Relaxed surfaces of LiO2 (Pnnm)

Miller indices refer to the conventional cell with roughly a = 4.1 Å, b = 4.9 Å, c = 2.6 Å. A slab's termination, or an adsorbate's site, needn't be the most stable one. Unless it was free, the lattice is the bulk crystal's, which may come from another functional.

A (031) slab (32 Li and 64 O atoms), relaxed in r2SCAN+rVV10:
96
Lattice="8.0782 0 0 4.0391 9.4277 0 0 0 25.0986" pbc="T T F"
Li 2.028 0.538 7.121
Li 6.065 0.539 7.121
O 1.627 2.539 7.171
O 5.665 2.541 7.173
O 4.696 8.493 7.282
O 8.738 8.49 7.281
O 7.508 8.748 7.719
O 11.548 8.755 7.726
O 2.427 3.301 7.881
O 6.468 3.3 7.882
Li 4.157 2.694 8.411
Li 8.199 2.694 8.409
Li 6.015 7.314 8.437
Li 10.055 7.313 8.436
O 4.526 5.796 8.624
O 8.566 5.796 8.625
O 1.45 1.041 8.849
O 5.487 1.039 8.849
O 3.529 6.262 9.369
O 7.568 6.263 9.37
O 2.469 1.585 9.506
O 6.505 1.584 9.507
Li 6.052 4.906 9.702
Li 10.091 4.906 9.704
Li 3.947 0.21 9.849
Li 7.986 0.211 9.848
O 4.537 3.568 10.076
O 8.577 3.568 10.075
O 5.518 8.194 10.117
O 9.558 8.195 10.116
O 3.515 4.021 10.792
O 7.554 4.021 10.791
O 6.519 8.632 10.871
O 10.559 8.632 10.87
Li 1.993 2.598 11.147
Li 6.032 2.599 11.147
Li 3.998 7.246 11.143
Li 8.037 7.248 11.143
O 5.542 5.907 11.439
O 9.581 5.907 11.44
O 4.498 1.16 11.502
O 8.537 1.161 11.501
O 3.502 1.613 12.246
O 7.541 1.612 12.246
O 6.513 6.356 12.217
O 10.551 6.356 12.218
Li 4.015 4.969 12.523
Li 8.053 4.969 12.522
Li 1.988 0.236 12.557
Li 6.028 0.236 12.556
O 5.519 3.581 12.793
O 9.558 3.581 12.793
O 4.497 8.273 12.888
O 8.536 8.273 12.889
O 2.474 4.031 13.54
O 6.513 4.031 13.54
O 7.557 8.723 13.658
O 11.595 8.722 13.657
Li 3.964 2.61 13.894
Li 8.003 2.611 13.893
Li 6.027 7.338 13.972
Li 10.066 7.339 13.973
O 4.508 5.98 14.227
O 8.547 5.98 14.226
O 1.508 1.166 14.316
O 5.548 1.166 14.316
O 2.528 1.628 15.027
O 6.567 1.628 15.027
O 3.511 6.404 14.994
O 7.55 6.403 14.994
Li 5.983 4.926 15.235
Li 10.022 4.926 15.236
Li 4.097 0.241 15.34
Li 8.136 0.24 15.339
O 4.461 3.706 15.448
O 8.5 3.705 15.448
O 5.577 8.366 15.787
O 9.616 8.366 15.787
O 3.49 4.193 16.171
O 7.529 4.193 16.17
O 6.588 8.873 16.502
O 10.628 8.873 16.502
Li 4.002 7.215 16.708
Li 8.041 7.215 16.708
Li 2.344 1.509 17.004
Li 6.383 1.509 17.003
O 4.439 1.638 17.195
O 8.478 1.639 17.195
O 5.542 5.815 17.375
O 9.581 5.815 17.374
O 2.734 6.033 17.84
O 6.773 6.033 17.841
O 3.734 2.478 17.949
O 7.773 2.479 17.949
Li 4.149 4.502 17.914
Li 8.189 4.502 17.914

A (130) slab (28 Li and 56 O atoms, net moment 2.4 μB), relaxed in r2SCAN+rVV10:
84
Lattice="5.4037 0 0 -2.7018 13.0389 0 0 0 24.5004" pbc="T T F"
O -0.419 4.59 7.042
O 3.143 4.602 7.042
Li -0.001 12.803 7.486
Li 1.359 5.586 7.562
O -1.369 10.312 7.576
O 1.334 10.307 7.567
O -1.371 11.536 7.982
O 1.326 11.543 7.996
O -0.096 4.217 8.282
O 2.813 4.245 8.285
O 2.697 1.279 8.539
O 0.026 1.195 8.584
Li 1.379 2.742 8.631
Li 4.042 2.704 8.705
Li 0.017 9.221 8.709
Li 2.655 9.269 8.688
O -1.361 6.792 8.996
O 1.345 6.694 9.058
O -1.364 8.012 9.49
O 1.342 7.999 9.47
O 2.703 0.551 9.738
O 0.026 0.618 9.769
Li -0.034 5.542 9.993
Li 2.726 5.546 9.996
Li -1.345 12.107 10.028
Li 1.374 12.111 9.993
O 0.001 10.488 10.211
O 2.702 10.495 10.204
O 1.347 3.04 10.544
O 4.059 3.011 10.601
O 1.349 4.292 10.977
O 4.053 4.275 10.995
Li 2.695 1.7 11.422
O 0.008 9.894 11.394
O 2.692 9.865 11.368
Li 0.013 1.772 11.499
Li -1.355 8.296 11.516
Li 1.352 8.264 11.471
O -0.038 6.697 11.681
O 2.73 6.693 11.678
O -1.363 12.308 12.037
O 1.373 12.313 12.026
O 1.344 0.515 12.482
O 4.068 0.518 12.478
Li 4.044 4.501 12.949
O -0.05 6.124 12.873
O 2.74 6.122 12.871
Li 2.702 11.036 12.945
Li 1.344 4.569 13.047
O 2.686 2.942 13.104
O 0.007 2.956 13.121
Li 0.015 11.12 13.063
O -1.351 8.568 13.507
O 1.359 8.559 13.53
O -1.361 9.831 13.906
O 1.374 9.814 13.967
O 0.025 2.321 14.282
O 2.676 2.345 14.285
Li 1.379 0.727 14.482
Li 4.037 0.753 14.492
Li 0.018 7.33 14.516
Li 2.699 7.322 14.523
O 0.026 12.264 14.773
O 2.687 12.26 14.8
O 1.346 4.831 15.076
O 4.069 4.816 15.121
O 4.071 6.075 15.417
O 1.351 6.134 15.466
Li 0.035 3.51 15.82
Li 2.656 3.572 15.807
Li -1.294 10.11 15.81
Li 1.29 10.054 15.889
O 2.685 11.554 15.886
O 0.029 11.577 15.978
O -0.103 8.584 16.203
O 2.796 8.643 16.2
O 1.34 1.223 16.503
O 4.038 1.299 16.465
O 1.338 2.456 16.931
O 4.038 2.537 16.907
Li 1.341 7.249 16.966
Li 2.742 0.057 17.067
O -0.439 8.187 17.442
O 3.105 8.22 17.433

A (131) slab (32 Li and 64 O atoms), relaxed in r2SCAN+rVV10 with the first 36 atoms held:
96
Lattice="4.8595 0 0 0.7057 16.5615 0 0 0 24.5723" pbc="T T F"
Li 0.575 0.545 10.495
Li 0.928 8.826 10.495
O 3.522 3.292 10.947
O 3.875 11.573 10.947
O 2.595 0.579 11.014
O 2.948 8.86 11.014
Li 1.502 3.772 11.148
Li 1.855 12.053 11.148
O 4.341 4.252 11.348
O 0.409 6.964 11.282
O 4.694 12.532 11.348
O 0.762 15.245 11.282
Li 2.43 6.999 11.8
Li 2.783 15.279 11.8
O 0.165 1.465 12.253
O 4.45 7.033 12.319
O 0.518 9.746 12.253
O 4.803 15.314 12.319
Li 3.004 1.945 12.453
Li 3.357 10.225 12.453
O 1.912 5.137 12.587
O 2.265 13.418 12.587
O 0.984 2.424 12.654
O 1.337 10.705 12.654
Li 3.932 5.171 13.106
Li 4.285 13.452 13.106
O 1.093 5.206 13.625
O 2.02 7.918 13.559
O 1.446 13.486 13.625
O 2.373 16.199 13.559
Li 4.507 0.117 13.759
Li 4.859 8.398 13.759
O 3.414 3.31 13.893
O 3.767 11.591 13.893
O 2.486 0.597 13.959
O 2.839 8.878 13.959
O 3.376 0.409 7.09
O 3.729 8.69 7.09
O 0.351 4.137 7.284
O 0.704 12.417 7.284
Li 1.406 0.948 7.446
O 4.276 1.309 7.437
Li 1.759 9.229 7.446
O 4.629 9.59 7.437
Li 2.252 4.241 7.993
Li 2.605 12.522 7.993
O 4.332 4.251 8.253
O 4.685 12.532 8.253
O 0.608 6.817 8.352
O 0.961 15.098 8.352
O 1.886 2.399 8.624
O 2.239 10.68 8.624
Li 3.467 7.441 8.659
Li 3.82 15.722 8.659
O 1.392 7.803 8.766
O 1.745 16.084 8.766
Li 3.912 2.407 9.166
Li 4.265 10.688 9.166
O 1.048 2.437 9.674
O 1.996 5.142 9.656
O 1.401 10.718 9.674
O 2.349 13.423 9.656
Li 4.861 5.537 9.855
Li 5.214 13.817 9.855
O 3.436 0.539 9.99
O 2.849 6.097 10.021
O 3.789 8.82 9.99
O 3.202 14.378 10.021
Li 0.557 3.331 14.413
Li 0.91 11.612 14.413
O 2.573 3.323 14.929
O 3.535 6.113 14.891
O 2.926 11.604 14.929
O 3.887 14.394 14.891
Li 1.519 6.672 15.08
Li 1.872 14.953 15.08
O 4.872 1.534 15.197
O 5.225 9.814 15.197
O 4.385 7.078 15.258
O 4.738 15.359 15.258
Li 2.03 1.454 15.606
Li 2.382 9.735 15.606
O 5.037 4.373 16.149
O 5.39 12.654 16.149
O 4.042 1.63 16.229
Li 3.047 4.706 16.169
O 4.395 9.911 16.229
Li 3.399 12.987 16.169
O 1.04 5.277 16.542
O 1.393 13.559 16.542
O 2.06 8.021 16.653
O 2.412 16.302 16.653
Li 4.133 8.054 16.89
Li 4.486 16.335 16.889
O 1.163 8.132 17.62
O 1.516 16.413 17.62

A (131) slab (32 Li and 64 O atoms), relaxed in r2SCAN+rVV10 with the first 44 atoms held:
96
Lattice="4.8595 0 0 0.7057 16.5615 0 0 0 25.878" pbc="T T F"
O 2.948 6.06 10.679
O 3.301 14.341 10.679
Li 1.502 0.972 10.813
Li 1.855 9.253 10.813
O 0.409 4.165 10.947
O 0.762 12.446 10.947
O 4.341 1.452 11.014
O 4.694 9.733 11.014
Li 2.43 4.199 11.466
Li 2.783 12.48 11.466
O 0.518 6.946 11.919
O 0.871 15.227 11.919
O 4.45 4.233 11.985
O 4.803 12.514 11.985
Li 3.357 7.426 12.119
Li 3.71 15.707 12.119
O 1.912 2.338 12.253
O 1.337 7.906 12.319
O 2.265 10.619 12.253
O 1.69 16.187 12.319
Li 3.932 2.372 12.772
Li 4.285 10.653 12.772
O 2.02 5.119 13.224
O 2.373 13.4 13.224
O 1.093 2.406 13.291
O 1.446 10.687 13.291
Li 4.859 5.599 13.425
Li 5.212 13.88 13.425
O 3.414 0.511 13.559
O 2.839 6.079 13.625
O 3.767 8.792 13.559
O 3.192 14.359 13.625
Li 0.575 0.545 14.078
Li 0.928 8.826 14.078
O 3.522 3.292 14.53
O 3.875 11.573 14.53
O 2.595 0.579 14.596
O 2.948 8.86 14.596
Li 1.502 3.772 14.73
Li 1.855 12.053 14.73
O 4.341 4.252 14.931
O 0.409 6.964 14.864
O 4.694 12.532 14.931
O 0.762 15.245 14.864
O 0.312 1.21 6.976
Li 2.21 1.287 7.679
O 4.276 1.347 7.944
O 0.486 4.091 8.037
O 2.226 7.792 8.27
O 2.605 16 8.331
Li 3.34 4.626 8.42
O 1.351 4.99 8.436
Li 4.126 7.865 9
Li 4.602 16.165 8.98
O 1.34 7.908 9.235
O 1.978 2.275 9.318
O 2.327 10.583 9.306
O 1.784 16.098 9.376
Li 4.843 2.674 9.483
O 3.788 6.033 9.633
O 4.133 14.269 9.649
O 2.829 3.236 9.689
Li 5.153 11.109 9.674
O 3.185 11.487 9.723
Li 0.944 6.051 10.169
Li 1.296 14.363 10.252
O 3.84 8.776 10.642
O 3.503 0.489 10.656
Li 2.406 6.974 15.373
Li 2.781 15.278 15.402
O 0.128 1.525 15.835
O 0.516 9.762 15.842
Li 2.937 1.901 15.941
O 4.42 6.98 15.905
O 4.801 15.309 15.903
Li 3.357 10.319 16.025
O 1.368 10.722 16.213
O 2.32 13.408 16.202
O 0.921 2.502 16.253
O 1.996 5.12 16.309
Li 4.061 5.158 16.579
Li 4.319 13.441 16.715
O 1.985 8.016 17.104
Li 4.857 8.381 17.118
O 2.385 16.332 17.13
Li 4.48 0.15 17.236
O 1.109 5.238 17.272
O 1.49 13.461 17.257
O 2.488 0.754 17.526
O 2.842 8.922 17.509
O 3.896 11.584 17.628
Li 1.113 11.623 17.872
O 3.969 14.536 18.437
Li 1.988 14.919 18.442
O 3.012 11.698 18.595
O 4.867 15.434 18.793

A (031) slab (32 Li and 64 O atoms), relaxed in r2SCAN+rVV10 with the first 36 atoms held:
96
Lattice="8.0782 0 0 4.0391 9.4277 0 0 0 27.2385" pbc="T T F"
O 3.547 3.914 11.93
O 7.586 3.914 11.93
O 6.551 8.628 11.93
O 10.59 8.628 11.93
Li 2.02 2.527 12.239
Li 6.059 2.527 12.239
Li 4.039 7.241 12.239
Li 8.078 7.241 12.239
O 0.493 1.14 12.549
O 4.532 1.14 12.549
O 5.566 5.853 12.549
O 9.605 5.853 12.549
O 3.547 1.591 13.309
O 7.586 1.591 13.309
O 6.551 6.305 13.309
O 10.59 6.305 13.309
Li 2.02 0.204 13.619
Li 6.059 0.204 13.619
Li 4.039 4.918 13.619
Li 8.078 4.918 13.619
O 1.527 3.531 13.929
O 5.566 3.531 13.929
O 4.532 8.244 13.929
O 8.571 8.244 13.929
O 2.512 3.982 14.689
O 6.551 3.982 14.689
O 7.586 8.696 14.689
O 11.625 8.696 14.689
Li 4.039 2.595 14.999
Li 8.078 2.595 14.999
Li 6.059 7.309 14.999
Li 10.098 7.309 14.999
O 1.527 1.208 15.309
O 5.566 1.208 15.309
O 4.532 5.921 15.309
O 8.571 5.921 15.309
O 0.479 0.81 7.041
O 4.515 0.815 7.04
O 3.712 1.372 7.851
O 7.751 1.367 7.85
Li 2.039 0.146 8.219
Li 6.079 0.147 8.217
O 4.52 8.044 8.358
O 8.559 8.046 8.358
O 7.578 8.499 9.123
O 11.618 8.497 9.123
Li 6.001 7.223 9.566
Li 10.04 7.224 9.566
Li 4.041 2.29 9.681
Li 8.079 2.289 9.681
O 1.456 1.048 9.802
O 5.495 1.048 9.801
O 4.549 5.694 9.766
O 8.588 5.695 9.766
O 2.499 1.568 10.544
O 6.539 1.568 10.544
O 3.547 6.15 10.504
O 7.586 6.151 10.504
Li 4.022 0.107 10.869
Li 8.06 0.107 10.869
Li 6.051 4.904 10.98
Li 10.09 4.904 10.98
O 4.541 3.495 11.146
O 8.58 3.495 11.146
O 5.548 8.168 11.19
O 9.587 8.168 11.191
O 3.52 6.386 16.043
O 7.559 6.386 16.044
O 2.53 1.63 16.076
O 6.569 1.63 16.076
Li 4.034 0.239 16.242
Li 8.074 0.238 16.242
Li 6.007 5.018 16.376
Li 10.045 5.018 16.377
O 4.547 3.58 16.697
O 8.586 3.581 16.697
O 5.566 8.428 16.731
O 9.606 8.429 16.731
O 3.472 4.045 17.428
O 7.511 4.045 17.428
Li 2.052 2.801 17.543
Li 6.091 2.801 17.544
O 6.565 8.889 17.47
O 10.604 8.889 17.47
Li 3.968 7.376 17.639
Li 8.008 7.376 17.639
O 5.513 6.113 18.095
O 9.551 6.114 18.094
Li 3.907 5.073 18.944
Li 7.946 5.074 18.943
O 6.502 6.521 18.874
O 10.541 6.521 18.874
O 5.458 3.756 19.29
O 9.496 3.758 19.288
O 2.291 4.183 20.098
O 6.333 4.183 20.099

A (121) slab (16 Li and 32 O atoms), relaxed in r2SCAN+rVV10:
48
Lattice="4.8595 0 0 1.8551 6.5844 0 0 0 26.5585" pbc="T T F"
O 5.194 1.631 6.937
O 5.175 4.567 7.473
O 6.036 5.519 7.473
Li 2.234 1.839 7.673
Li 3.169 5.187 7.723
O 4.3 1.844 7.871
O 1.903 0.159 8.621
O 1.882 3.057 9.049
Li 3.907 0.293 9.243
Li 4.783 3.446 9.25
O 2.784 4.077 9.189
O 1.043 0.41 9.622
O 5.222 5.156 10.28
O 3.538 1.442 10.79
Li 1.525 2.002 10.788
Li 2.425 5.261 10.773
O 4.367 2.462 10.983
O 4.425 5.422 11.303
O 1.928 3.614 11.942
O 2.003 6.538 12.326
Li 2.984 0.449 12.476
O 0.962 0.977 12.532
Li 3.938 3.751 12.476
O 1.109 3.894 12.942
O 3.398 2.073 13.616
O 3.545 4.99 14.026
Li 5.429 2.216 14.081
Li 6.382 5.518 14.082
O 4.359 6.013 14.232
O 2.58 2.353 14.616
O 4.942 0.546 15.254
O 5 3.506 15.575
Li 2.082 0.706 15.784
Li 2.982 3.965 15.769
O 5.828 4.525 15.769
O 4.145 0.811 16.278
O 3.464 5.556 16.936
Li 4.584 2.521 17.308
Li 5.46 5.675 17.316
O 1.724 1.89 17.369
O 2.625 2.909 17.509
O 2.604 5.807 17.937
O 5.066 4.123 18.686
Li 1.338 0.78 18.836
Li 2.273 4.127 18.885
O 3.33 0.448 19.083
O 4.191 1.401 19.085
O 4.172 4.337 19.62
